Relaxed structures from a DFT study of these cases:
- an In vacancy with added H near the interface of amorphous Al2O3 on amorphous In3GaZn2O8
- an In vacancy near the interface of amorphous Al2O3 on amorphous In3GaZn2O8

They can include metastable forms and reference structures, such as a clean host or a free molecule. Learned potentials proposed many of the starting structures, and made any amorphous part.

A periodic cell (Al52Ga10In29O158Zn20, charge +3), relaxed in r2SCAN:
269
Lattice="11 0 0 0 11 0 0 0 26.1985" pbc="T T T"
O 0.318 10.08 0.217
O 7.526 9.494 0.254
In 8.239 3.547 0.371
O 5.541 7.165 0.645
In 2.547 3.772 0.66
Zn 6.915 0.251 0.827
Zn 3.577 0.368 0.778
O 9.206 5.189 1.07
Ga 5.717 5.278 1.075
In 3.465 7.477 1.125
In 9.391 9.145 1.062
O 5.958 3.219 1.178
O 1.314 7.753 1.18
In 0.078 6.055 1.412
O 3.839 5.238 1.452
Zn 0.06 2.432 1.632
O 9.183 2.302 1.73
O 3.258 9.706 1.752
O 3.28 2.063 1.937
Zn 1.322 9.728 1.965
O 1.021 3.996 2.293
O 9.413 7.529 2.397
O 5.841 0.152 2.457
O 8.829 10.592 2.535
O 0.853 0.806 2.583
Zn 8.429 5.776 2.749
In 5.308 2.163 2.826
O 6.496 5.64 2.807
O 3.92 7.297 3.198
Zn 4.077 5.219 3.444
Ga 10.298 0.118 3.504
Ga 2.325 1.558 3.488
Zn 8.843 2.77 3.539
O 0.539 6.531 3.623
O 0.205 9.459 3.632
In 4.248 9.498 3.583
O 7.139 2.027 3.983
O 9.402 4.531 4.059
Ga 10.171 7.759 4.095
In 7.234 10.733 4.126
O 3.571 0.429 4.301
O 4.685 3.569 4.269
In 0.616 4.463 4.335
Zn 2.283 7.15 4.303
O 6.104 8.975 4.276
O 10.044 1.546 4.603
In 6.347 6.925 4.564
O 2.604 5.307 4.842
O 1.753 2.594 4.911
O 8.496 7.128 4.98
O 2.854 8.789 5.219
Zn 1.09 9.54 5.394
O 8.861 10.178 5.481
In 6.303 2.942 5.673
O 6.802 5.065 5.843
O 10.799 8.107 5.901
O 6.391 0.529 6.031
Zn 4.341 0.522 6.065
In 8.934 5.048 6.082
O 4.941 6.928 6.15
In 3.156 3.881 6.167
In 9.126 1.033 6.412
O 0.084 4.87 6.352
Zn 1.115 1.637 6.521
O 4.528 2.381 6.665
O 8.121 2.983 6.795
In 8.834 8.421 6.761
O 1.026 10.714 6.885
Zn 0.359 6.602 7.091
In 3.789 8.315 7.099
Zn 5.713 5.657 7.345
O 10.533 2.091 7.498
O 4.268 10.33 7.648
O 2.111 2.825 7.741
O 9.315 6.47 7.679
O 7.088 8.726 7.796
O 1.718 7.818 7.902
In 6.416 10.737 8.017
O 4.153 4.713 8.098
Ga 0.899 9.516 8.255
O 8.41 0.459 8.354
In 4.037 2.595 8.726
In 7.989 2.527 8.85
O 10.152 9.213 8.867
O 6.028 1.758 8.97
In 0.385 3.107 9.072
O 6.504 5.832 9.124
Zn 8.553 5.643 9.248
O 4.274 7.957 9.197
O 9.344 3.906 9.688
In 6.498 7.969 9.657
Zn 2.266 7.537 9.864
O 1.834 9.721 9.857
In 3.987 10.075 9.939
O 3.35 1.133 10.078
In 4.597 5.387 10.144
O 6.105 10.02 10.127
In 9.338 10.999 10.169
O 10.846 1.401 10.322
O 1.849 3.703 10.394
Ga 10.148 8.053 10.363
O 8.484 7.238 10.456
Zn 1.511 0.528 10.601
O 0.495 6.887 10.594
O 4.675 3.363 10.724
O 8.018 1.602 10.893
Zn 6 1.766 10.96
O 3.087 6.355 11.116
Ga 3.052 2.699 11.544
O 5.99 6.637 11.55
O 9.953 9.532 11.56
In 1.44 5.291 11.827
In 9.268 2.916 11.883
O 3.769 9.688 12.066
Zn 8.083 6.362 12.166
O 2.089 1.252 12.333
O 10.841 4.053 12.448
O 7.975 4.527 12.557
O 5.312 7.292 12.589
O 5.359 1.282 12.696
O 2.883 4.001 12.853
O 6.039 8.407 12.881
Zn 5.319 10.375 12.955
O 10.026 1.387 13.294
Ga 9.964 9.034 13.331
In 2.329 9.674 13.428
O 8.693 7.669 13.465
Ga 0.836 1.491 13.617
O 0.681 8.384 13.703
O 0.995 5.695 14.065
Ga 5.928 2.14 14.193
O 5.725 3.974 14.248
Al -0.001 4.27 14.178
Al 7.577 4.272 14.264
Zn 3.867 4.482 14.325
O 7.742 2.462 14.447
O 6.342 10.38 14.63
O 1.265 10.977 14.592
In 7.215 8.47 14.71
O 0.931 2.904 14.76
O 9.414 9.93 14.864
O 9.444 4.556 14.976
Al 0.747 7.135 14.97
In 9.161 1.105 15.222
O 7.313 5.812 15.307
O 3.066 9.257 15.434
O 4.049 5.888 15.762
O 5.253 1.581 15.873
O 10.202 7.287 15.85
Al 8.996 5.978 15.97
O 5.61 7.728 15.984
Al 3.67 7.689 16.112
O 3.041 3.588 16.248
O 1.952 6.957 16.215
Al 1.891 10.493 16.228
Al 6.134 0.066 16.253
Al 5.784 5.879 16.337
Al 9.788 8.989 16.37
Al 1.239 2.652 16.534
O 10.392 2.075 16.705
Al 2.333 5.217 16.658
O 8.098 8.497 16.692
O 7.806 0.417 16.758
O 2.115 1.143 16.813
Al 4.552 2.889 16.919
O 0.348 9.703 16.905
O 0.641 4.363 16.986
O 5.741 4.221 17.154
Al 9.76 3.579 17.422
O 5.478 9.868 17.381
O 8.877 5.16 17.518
Al 6.542 8.295 17.543
O 8.021 2.894 17.843
O 3.859 7.801 17.932
O 6.609 6.432 17.957
Al 7.244 4.478 18.117
O 2.63 10.233 18.09
Al 7.904 1.226 18.34
O 4.233 2.061 18.417
O 2.543 5.347 18.412
Al 4.133 9.459 18.441
Al 0.851 9.641 18.649
Al 2.562 1.151 18.663
O 1.434 2.605 18.7
Al 2.696 6.977 19.003
Al 1.112 4.402 19.085
O 6.469 0.607 19.175
O 10.215 3.517 19.186
O 1.332 8.036 19.174
O 10.146 9.127 19.223
O 9.343 0.881 19.33
O 6.797 8.575 19.281
O 0.035 5.787 19.441
O 0.852 0.239 19.496
Al 10.899 1.858 19.494
Al 7.197 6.827 19.713
O 7.489 4.793 19.864
Al 10.653 7.476 19.903
Al 5.084 1.587 19.953
Al 9.425 5.07 19.971
O 8.918 6.849 20.028
O 4.523 9.399 20.19
O 3.371 0.895 20.339
Al 6.373 10.03 20.348
Al 9.454 10.361 20.254
O 3.423 6.804 20.578
O 1.833 4.326 20.877
O 5.917 6.432 20.894
O 5.898 2.885 20.955
O 7.968 10.248 21.102
O 0.455 1.922 21.223
Al 6.103 4.678 21.345
Al 0.954 0.213 21.445
O 5.557 0.423 21.404
Al 4.814 7.794 21.359
O 2.085 9.863 21.541
Al 3.791 10.546 21.501
O 9.815 4.661 21.642
O 0.14 7.463 21.62
Al 2.921 5.512 21.658
O 10.424 10.405 21.702
O 6.151 8.839 21.998
Al 1.351 3.115 22.082
O 4.337 4.599 22.223
Al 6.474 1.744 22.307
Al 1.691 8.193 22.408
Al 0.076 5.779 22.545
O 3.592 8.289 22.616
O 8.142 2.304 22.702
Al 7.546 9.604 22.695
O 7.158 4.873 22.84
O 1.847 6.323 22.8
O 2.741 2.425 22.994
Al 8.787 4.095 22.984
O 0.619 4.06 23.331
O 3.961 10.943 23.308
O 0.982 0.443 23.416
Al 10.444 10.028 23.419
Al 4.106 3.421 23.532
O 8.974 8.92 23.481
O 7.018 0.105 23.611
O 5.558 2.417 23.702
O 9.795 5.914 23.782
Al 2.615 0.875 23.885
O 0.728 8.831 23.867
O 4.974 6.452 24.081
Al 4.104 7.914 24.244
Al 8.465 1.46 24.263
Al 6.521 5.776 24.25
Al 9.213 7.4 24.435
Al 5.383 10.814 24.377
O 9.803 0.331 24.565
O 9.311 3.39 24.614
O 5.338 9.11 24.846
O 7.518 7.132 24.861
Al 0.044 3.855 24.965
O 3.966 3.404 25.314
Al 0.489 0.619 25.371
O 2.774 8.041 25.37
O 2.307 0.625 25.559
Al 5.647 2.606 25.615
O 6.552 4.617 25.592
Al 0.986 8.419 25.636
O 7.427 1.8 25.68
O 10.237 7.769 25.818
Al 6.506 8.221 25.849
O 5.152 0.784 25.852
O 0.419 2.34 25.875
O 0.98 4.962 25.979

A periodic cell (Al52Ga10In29O158Zn20, charge +1), relaxed in r2SCAN:
269
Lattice="11 0 0 0 11 0 0 0 26.1985" pbc="T T T"
O 7.533 9.505 0.238
O 0.321 10.085 0.211
In 8.229 3.557 0.407
O 5.525 7.176 0.622
In 2.541 3.766 0.664
Zn 6.975 0.279 0.844
Zn 3.594 0.367 0.787
O 9.204 5.216 1.032
Ga 5.711 5.288 1.073
In 3.45 7.479 1.125
In 9.388 9.133 1.071
O 5.958 3.223 1.17
O 1.3 7.754 1.168
O 3.833 5.241 1.441
In 0.077 6.045 1.428
Zn 0.032 2.436 1.645
O 9.16 2.271 1.718
O 3.254 9.704 1.752
O 3.27 2.062 1.931
Zn 1.318 9.739 1.971
O 1.012 4.002 2.285
O 5.848 0.166 2.429
O 9.425 7.523 2.397
O 8.818 10.57 2.534
O 0.844 0.804 2.581
Zn 8.435 5.771 2.737
In 5.307 2.162 2.822
O 6.502 5.658 2.782
O 3.896 7.288 3.188
Zn 4.068 5.217 3.448
Ga 10.279 0.11 3.51
Ga 2.317 1.561 3.493
Zn 8.832 2.766 3.532
O 0.54 6.527 3.624
O 0.202 9.459 3.629
In 4.23 9.48 3.599
O 7.13 2.019 3.986
O 9.403 4.532 4.043
Ga 10.169 7.755 4.104
In 7.22 10.734 4.135
O 4.686 3.569 4.24
O 6.112 8.961 4.212
O 3.571 0.427 4.287
In 0.613 4.454 4.34
Zn 2.279 7.141 4.331
O 10.036 1.548 4.593
In 6.355 6.92 4.575
O 1.741 2.595 4.91
O 2.601 5.298 4.851
O 8.499 7.137 4.98
O 2.853 8.785 5.218
Zn 1.087 9.537 5.398
O 8.861 10.183 5.475
In 6.283 2.953 5.667
O 6.802 5.07 5.805
O 10.796 8.104 5.902
O 6.367 0.507 6.024
Zn 4.323 0.53 6.069
In 8.926 5.036 6.079
O 4.946 6.95 6.143
In 3.124 3.905 6.223
O 0.077 4.864 6.347
In 9.122 1.042 6.413
Zn 1.105 1.623 6.533
O 4.513 2.392 6.651
O 8.094 2.983 6.782
In 8.832 8.425 6.776
O 1.047 10.696 6.893
Zn 0.347 6.595 7.103
In 3.796 8.313 7.115
Zn 5.717 5.66 7.34
O 10.512 2.055 7.53
O 4.251 10.339 7.646
O 9.315 6.462 7.675
O 2.114 2.804 7.754
O 7.095 8.723 7.82
O 1.718 7.803 7.902
In 6.402 10.733 8.024
O 4.15 4.714 8.102
Ga 0.903 9.501 8.258
O 8.399 0.443 8.353
In 4.044 2.605 8.732
In 8.006 2.521 8.838
O 10.154 9.201 8.875
O 6.035 1.772 8.955
In 0.386 3.075 9.064
O 6.526 5.818 9.111
O 4.293 7.972 9.193
Zn 8.543 5.644 9.252
O 9.348 3.906 9.696
In 6.486 7.97 9.7
Zn 2.26 7.522 9.876
O 1.826 9.72 9.859
In 3.979 10.066 9.947
O 3.352 1.135 10.089
O 6.097 10.048 10.124
In 4.635 5.401 10.162
In 9.334 10.987 10.168
O 10.832 1.396 10.364
O 1.832 3.661 10.406
Ga 10.144 8.035 10.374
O 8.485 7.233 10.464
Zn 1.507 0.524 10.602
O 0.482 6.87 10.617
O 4.682 3.366 10.731
O 8.026 1.601 10.89
Zn 6.009 1.769 10.951
O 3.085 6.325 11.105
Ga 3.062 2.675 11.543
O 6.01 6.637 11.528
O 9.939 9.515 11.575
In 1.457 5.264 11.819
In 9.29 2.923 11.859
O 3.751 9.689 12.06
Zn 8.016 6.36 12.172
O 2.091 1.22 12.347
O 10.846 4.063 12.473
O 7.999 4.505 12.589
O 5.337 7.361 12.58
O 5.379 1.265 12.69
O 6.182 8.486 12.786
O 2.861 3.952 12.868
Zn 5.376 10.34 12.884
O 10.026 1.403 13.306
Ga 9.969 8.98 13.333
In 2.334 9.694 13.425
O 8.746 7.588 13.525
Ga 0.838 1.492 13.618
O 0.7 8.376 13.725
O 1.024 5.671 14.123
Ga 5.932 2.101 14.198
Al 0.007 4.263 14.2
O 5.729 3.943 14.266
Al 7.579 4.241 14.281
Zn 3.894 4.501 14.265
O 7.737 2.441 14.501
O 6.355 10.399 14.648
O 1.257 10.976 14.606
In 7.198 8.473 14.657
O 0.922 2.887 14.784
O 9.426 9.918 14.855
O 9.464 4.529 15.043
Al 0.761 7.129 14.989
In 9.176 1.089 15.226
O 7.312 5.774 15.324
O 3.064 9.258 15.447
O 4.043 5.874 15.748
O 5.258 1.573 15.896
O 10.227 7.277 15.886
Al 8.991 5.992 15.974
O 5.606 7.717 15.971
Al 3.675 7.687 16.107
O 1.964 6.963 16.24
Al 1.886 10.486 16.229
Al 6.151 0.061 16.26
O 3.03 3.572 16.276
Al 5.778 5.867 16.326
Al 9.785 8.979 16.357
Al 1.25 2.646 16.547
Al 2.343 5.211 16.643
O 10.399 2.062 16.734
O 8.097 8.468 16.667
O 7.827 0.399 16.778
O 2.117 1.13 16.829
Al 4.547 2.883 16.924
O 0.341 9.704 16.914
O 0.642 4.359 17.004
O 5.727 4.221 17.169
Al 9.766 3.597 17.388
O 5.483 9.861 17.382
O 8.877 5.178 17.538
Al 6.545 8.288 17.522
O 8.021 2.902 17.829
O 3.867 7.794 17.931
O 6.601 6.43 17.954
Al 7.242 4.482 18.11
O 2.631 10.226 18.108
Al 7.911 1.237 18.338
O 4.232 2.057 18.43
O 2.547 5.346 18.406
Al 4.136 9.452 18.435
Al 2.563 1.147 18.671
O 1.441 2.606 18.708
Al 0.849 9.643 18.653
Al 2.692 6.976 18.993
Al 1.104 4.41 19.062
O 6.473 0.615 19.172
O 10.214 3.524 19.169
O 1.331 8.038 19.176
O 10.148 9.134 19.238
O 9.339 0.895 19.342
O 6.799 8.576 19.267
O 0.036 5.797 19.429
O 0.847 0.244 19.497
Al 10.897 1.869 19.481
Al 7.192 6.829 19.703
O 7.481 4.79 19.861
Al 9.426 5.076 19.942
Al 10.649 7.479 19.908
Al 5.085 1.585 19.96
O 8.911 6.852 20.018
O 4.524 9.397 20.185
Al 6.373 10.029 20.335
Al 9.456 10.373 20.259
O 3.363 0.896 20.352
O 3.418 6.809 20.575
O 1.826 4.338 20.875
O 5.912 6.432 20.885
O 5.903 2.878 20.964
O 7.965 10.251 21.095
O 0.452 1.933 21.217
Al 6.107 4.676 21.337
Al 0.954 0.226 21.444
O 5.555 0.416 21.395
Al 4.813 7.793 21.355
O 2.075 9.864 21.535
Al 3.786 10.539 21.503
O 9.817 4.675 21.621
O 0.129 7.474 21.62
Al 2.915 5.52 21.658
O 10.418 10.428 21.709
O 6.155 8.833 21.989
Al 1.343 3.128 22.077
O 4.335 4.602 22.212
Al 6.486 1.727 22.321
Al 1.679 8.193 22.401
Al 0.075 5.797 22.527
O 3.591 8.307 22.608
O 8.149 2.327 22.697
Al 7.537 9.619 22.692
O 7.156 4.889 22.836
O 1.85 6.329 22.806
O 2.735 2.441 22.994
Al 8.799 4.138 22.981
O 0.602 4.068 23.327
O 3.959 10.955 23.305
O 0.989 0.455 23.411
Al 10.439 10.044 23.422
Al 4.108 3.43 23.527
O 8.966 8.938 23.479
O 6.996 0.121 23.584
O 5.558 2.429 23.696
O 9.768 5.917 23.757
Al 2.618 0.891 23.886
O 0.725 8.844 23.863
O 4.967 6.464 24.054
Al 6.511 5.787 24.246
Al 4.098 7.925 24.238
Al 8.521 1.546 24.275
Al 9.202 7.41 24.424
Al 5.381 10.827 24.377
O 9.811 0.357 24.563
O 9.316 3.39 24.609
O 7.505 7.148 24.849
O 5.334 9.12 24.836
Al 0.049 3.86 24.971
O 3.963 3.411 25.308
Al 0.5 0.625 25.381
O 2.769 8.05 25.364
O 2.316 0.628 25.56
Al 5.649 2.612 25.61
O 6.545 4.63 25.585
Al 0.978 8.425 25.633
O 7.431 1.817 25.666
O 5.152 0.798 25.844
O 10.228 7.784 25.798
Al 6.501 8.237 25.847
O 0.429 2.347 25.876
O 0.984 4.972 25.972

A periodic cell (Al52Ga10In29O158Zn20, charge +1, net moment 2 μB), relaxed in r2SCAN:
269
Lattice="11 0 0 0 11 0 0 0 26.1985" pbc="T T T"
O 0.353 10.129 0.203
In 8.296 3.514 0.314
O 7.522 9.463 0.25
In 2.531 3.769 0.618
O 5.572 7.118 0.627
Zn 6.903 0.218 0.85
Zn 3.561 0.394 0.781
O 9.241 5.192 1.003
Ga 5.726 5.229 1.068
In 3.493 7.47 1.11
In 9.394 9.171 1.087
O 5.945 3.188 1.171
O 1.345 7.782 1.186
O 3.843 5.225 1.434
In 0.092 6.085 1.408
Zn 0.032 2.493 1.586
O 9.165 2.275 1.713
O 3.271 9.72 1.736
O 3.276 2.082 1.936
Zn 1.333 9.759 1.955
O 1.027 4.019 2.285
O 9.412 7.531 2.401
O 5.827 0.154 2.469
O 8.812 10.59 2.545
O 0.846 0.844 2.554
Zn 8.443 5.759 2.681
In 5.298 2.164 2.834
O 6.515 5.622 2.791
O 3.939 7.306 3.181
Zn 4.066 5.221 3.421
Ga 10.296 0.163 3.466
Ga 2.305 1.589 3.481
Zn 8.826 2.792 3.51
O 0.55 6.561 3.616
O 0.197 9.495 3.615
In 4.264 9.519 3.568
O 7.131 2.03 3.985
O 9.409 4.552 4.029
Ga 10.171 7.776 4.093
In 7.237 10.748 4.147
O 6.131 8.975 4.216
O 3.549 0.443 4.289
O 4.684 3.585 4.262
In 0.619 4.486 4.32
Zn 2.297 7.174 4.287
In 6.361 6.93 4.54
O 10.043 1.575 4.582
O 2.613 5.334 4.833
O 1.745 2.621 4.91
O 8.504 7.159 4.988
O 2.867 8.808 5.203
Zn 1.099 9.569 5.371
O 8.858 10.211 5.503
In 6.301 2.961 5.668
O 6.817 5.083 5.815
O 10.807 8.138 5.894
O 6.348 0.516 6.02
Zn 4.316 0.52 6.06
In 8.943 5.07 6.055
In 3.159 3.901 6.154
O 5.008 7.01 6.168
O 0.085 4.907 6.33
In 9.178 1.067 6.412
Zn 1.125 1.67 6.55
O 4.524 2.382 6.639
O 8.12 2.994 6.765
In 8.838 8.447 6.757
O 1.074 10.736 6.869
Zn 0.365 6.635 7.08
In 3.791 8.334 7.097
Zn 5.791 5.719 7.342
O 10.535 2.088 7.568
O 9.305 6.489 7.671
O 4.266 10.341 7.67
O 2.138 2.866 7.753
O 7.111 8.764 7.817
O 1.731 7.848 7.911
O 4.199 4.741 8.015
In 6.429 10.777 8.011
O 8.424 0.472 8.347
Ga 0.936 9.564 8.25
In 4.075 2.628 8.694
In 8.057 2.551 8.82
O 10.192 9.26 8.872
O 6.068 1.828 8.961
In 0.434 3.12 9.094
O 6.487 5.921 9.209
O 4.266 7.943 9.224
Zn 8.572 5.678 9.26
O 9.37 3.948 9.686
In 6.523 8.038 9.684
Zn 2.303 7.632 9.906
O 1.861 9.775 9.857
In 4.519 5.49 9.993
In 4.006 10.149 9.953
O 3.381 1.214 10.077
O 6.109 10.078 10.111
In 9.401 0.05 10.15
O 10.912 1.431 10.371
O 1.868 3.891 10.375
O 8.545 7.271 10.446
Ga 10.178 8.133 10.386
O 0.55 6.991 10.625
Zn 1.592 0.546 10.737
O 4.679 3.498 10.678
O 8.049 1.631 10.871
Zn 6.028 1.862 10.945
O 3.139 6.397 11.181
Ga 3.073 2.867 11.491
O 9.985 9.595 11.576
O 6.219 7.214 11.835
In 9.3 2.925 11.869
In 1.367 5.416 11.851
O 3.693 9.911 12.059
Zn 8.184 6.408 12.177
O 2.093 1.555 12.319
O 10.875 4.043 12.418
O 8.014 4.575 12.51
O 5.327 1.476 12.67
O 3.022 4.262 12.83
O 5.839 8.094 12.762
Zn 5.177 10.584 12.991
O 10.042 1.44 13.331
O 8.66 7.79 13.427
Ga 10.001 9.104 13.364
In 2.577 9.119 13.562
Ga 0.886 1.393 13.655
O 0.63 8.286 13.738
Zn 4.09 5.423 13.946
O 0.947 5.64 14.044
O 5.7 4.227 14.146
O 3.593 7.312 14.062
Ga 5.79 2.384 14.173
Al 10.998 4.193 14.164
Al 7.59 4.346 14.219
O 7.64 2.545 14.434
O 1.393 10.815 14.412
In 7.079 8.346 14.641
O 6.223 10.271 14.559
O 0.958 2.858 14.767
O 9.444 4.55 14.931
O 9.458 10.007 14.876
Al 0.729 7.046 15.007
In 9.083 1.163 15.204
O 7.34 5.817 15.34
O 3.068 9.294 15.658
O 5.192 1.599 15.787
O 10.17 7.256 15.865
Al 3.653 7.578 15.923
O 4.064 5.721 16.007
Al 9.014 5.922 16
O 5.617 7.642 16.003
Al 1.808 10.457 16.136
Al 6.055 0.044 16.157
O 1.916 6.837 16.253
Al 9.751 8.979 16.33
O 2.939 3.46 16.424
Al 5.794 5.803 16.417
Al 1.242 2.616 16.56
O 8.056 8.524 16.633
O 7.709 0.436 16.693
O 10.357 2.042 16.687
Al 2.409 5.138 16.702
O 2.011 1.048 16.822
Al 4.505 2.844 16.931
O 0.315 9.667 16.905
O 0.579 4.292 17.074
O 5.778 4.111 17.186
O 5.474 9.859 17.349
Al 9.788 3.527 17.48
O 8.877 5.089 17.531
Al 6.528 8.279 17.509
O 8.046 2.827 17.887
O 3.86 7.748 17.886
O 6.634 6.37 17.98
Al 7.266 4.393 18.148
O 2.601 10.217 18.221
Al 7.877 1.155 18.318
O 4.222 1.93 18.397
Al 4.104 9.402 18.368
O 2.525 5.288 18.463
Al 0.848 9.59 18.647
Al 2.53 1.065 18.67
O 1.405 2.523 18.747
Al 2.702 6.947 18.951
Al 1.093 4.349 19.085
O 6.467 0.547 19.2
O 1.313 7.972 19.165
O 10.141 9.065 19.246
O 9.315 0.816 19.319
O 10.188 3.456 19.262
O 6.804 8.539 19.253
Al 10.875 1.8 19.534
O 0.012 5.72 19.495
O 0.783 0.171 19.552
Al 7.2 6.802 19.697
Al 5.051 1.508 19.941
O 7.493 4.717 19.897
Al 10.657 7.422 19.922
Al 9.415 5.026 20.034
O 8.905 6.802 20.058
O 4.529 9.36 20.159
Al 6.372 9.978 20.33
Al 9.465 10.311 20.262
O 3.341 0.863 20.386
O 3.428 6.776 20.545
O 5.868 2.832 20.927
O 1.842 4.273 20.874
O 5.916 6.389 20.871
O 7.968 10.186 21.103
O 0.431 1.88 21.266
Al 6.09 4.639 21.313
Al 4.808 7.76 21.306
O 5.543 0.358 21.42
Al 0.94 0.168 21.455
Al 3.773 10.475 21.501
Al 2.93 5.477 21.616
O 0.141 7.421 21.638
O 2.067 9.814 21.56
O 9.761 4.661 21.737
O 10.405 10.376 21.736
O 6.161 8.766 21.976
Al 1.373 3.072 22.08
O 4.345 4.562 22.197
Al 6.413 1.707 22.264
Al 1.694 8.143 22.403
Al 0.135 5.757 22.568
O 3.62 8.271 22.593
O 8.106 2.154 22.691
Al 7.56 9.503 22.679
O 7.143 4.782 22.822
O 1.913 6.301 22.787
Al 8.704 3.883 22.919
O 2.765 2.379 22.978
O 0.684 4.051 23.312
O 3.947 10.888 23.329
O 0.979 0.408 23.448
Al 10.464 9.987 23.444
Al 4.11 3.396 23.518
O 8.994 8.862 23.492
O 7.019 10.982 23.647
O 5.556 2.371 23.687
Al 2.617 0.855 23.891
O 0.748 8.794 23.879
O 10.101 5.947 23.984
O 5.006 6.402 24.075
Al 8.34 1.232 24.241
Al 6.549 5.715 24.238
Al 4.118 7.856 24.217
Al 5.365 10.742 24.391
Al 9.288 7.372 24.484
O 9.785 0.286 24.572
O 9.278 3.481 24.562
O 7.57 7.064 24.842
O 5.357 9.039 24.834
Al 10.979 4.059 24.91
O 3.983 3.394 25.297
Al 0.469 0.698 25.36
O 2.802 8.03 25.361
O 2.296 0.737 25.577
Al 5.654 2.582 25.611
O 6.563 4.559 25.579
Al 1.012 8.442 25.649
O 7.421 1.755 25.665
O 5.149 0.746 25.845
O 0.356 2.442 25.821
Al 6.542 8.162 25.829
O 10.248 7.832 25.88
O 1.028 5.027 25.979
